Relaxed crystal structures

Ba7Ga2Sb6 (R3), relaxed in r2SCAN:
{"group": "R3", "cell": {"a": 14.379, "c": 9.486}, "sites": [["Ba", "3a", 0, 0, 0.66], ["Ba", "9b", 0.8795, 0.2687, 0.6095], ["Ba", "9b", 0.379, 0.2644, 0.1279], ["Ga", "3a", 0, 0, 0.0326], ["Ga", "3a", 0, 0, 0.3011], ["Sb", "9b", 0.841, 0.0403, 0.4208], ["Sb", "9b", 0.8417, 0.7998, 0.9243]]}

Ba7Ga2Bi6 (R3), relaxed in r2SCAN:
{"group": "R3", "cell": {"a": 14.65, "c": 9.589}, "sites": [["Ba", "3a", 0, 0, 0.66], ["Ba", "9b", 0.8778, 0.2691, 0.6108], ["Ba", "9b", 0.3803, 0.2642, 0.1296], ["Ga", "3a", 0, 0, 0.0338], ["Ga", "3a", 0, 0, 0.3001], ["Bi", "9b", 0.8391, 0.0408, 0.4238], ["Bi", "9b", 0.8404, 0.7973, 0.9243]]}

RbBaGaBi2 (Cmc21), relaxed in r2SCAN:
{"group": "Cmc2_1", "cell": {"a": 4.835, "b": 19.914, "c": 8.529}, "sites": [["Rb", "4a", 0, 0.7114, 0.95], ["Ba", "4a", 0, 0.5336, 0.6669], ["Ga", "4a", 0, 0.0748, 0.3179], ["Bi", "4a", 0, 0.0586, -0.0341], ["Bi", "4a", 0, 0.6509, 0.3645]]}

RbBaGaBi2 (C2/m), relaxed in r2SCAN:
{"group": "I2/m", "cell": {"a": 7.535, "b": 7.206, "c": 14.763, "beta": 92.32}, "sites": [["Ba", "4i", 0.1961, 0, 0.3656], ["Rb", "4i", 0.6905, 0, 0.1389], ["Ga", "4g", 0, 0.2424, 0], ["Bi", "4i", 0.1926, 0, 0.1173], ["Bi", "4i", 0.6895, 0, 0.3966]]}

Rb2Ba2GaBi3 (Pm), relaxed in r2SCAN:
{"group": "Pm", "cell": {"a": 8.742, "b": 5.166, "c": 8.165, "beta": 107.87}, "sites": [["Bi", "1a", 0.007, 0, 0.051], ["Bi", "1a", 0.4447, 0, 0.8413], ["Ga", "1a", 0.7122, 0, 0.1365], ["Bi", "1b", 0.6955, 0.5, 0.3315], ["Ba", "1b", 0.7338, 0.5, 0.8485], ["Ba", "1b", 0.2886, 0.5, 0.0241], ["Rb", "1a", 0.0185, 0, 0.5393], ["Rb", "1a", 0.4262, 0, 0.4031]]}
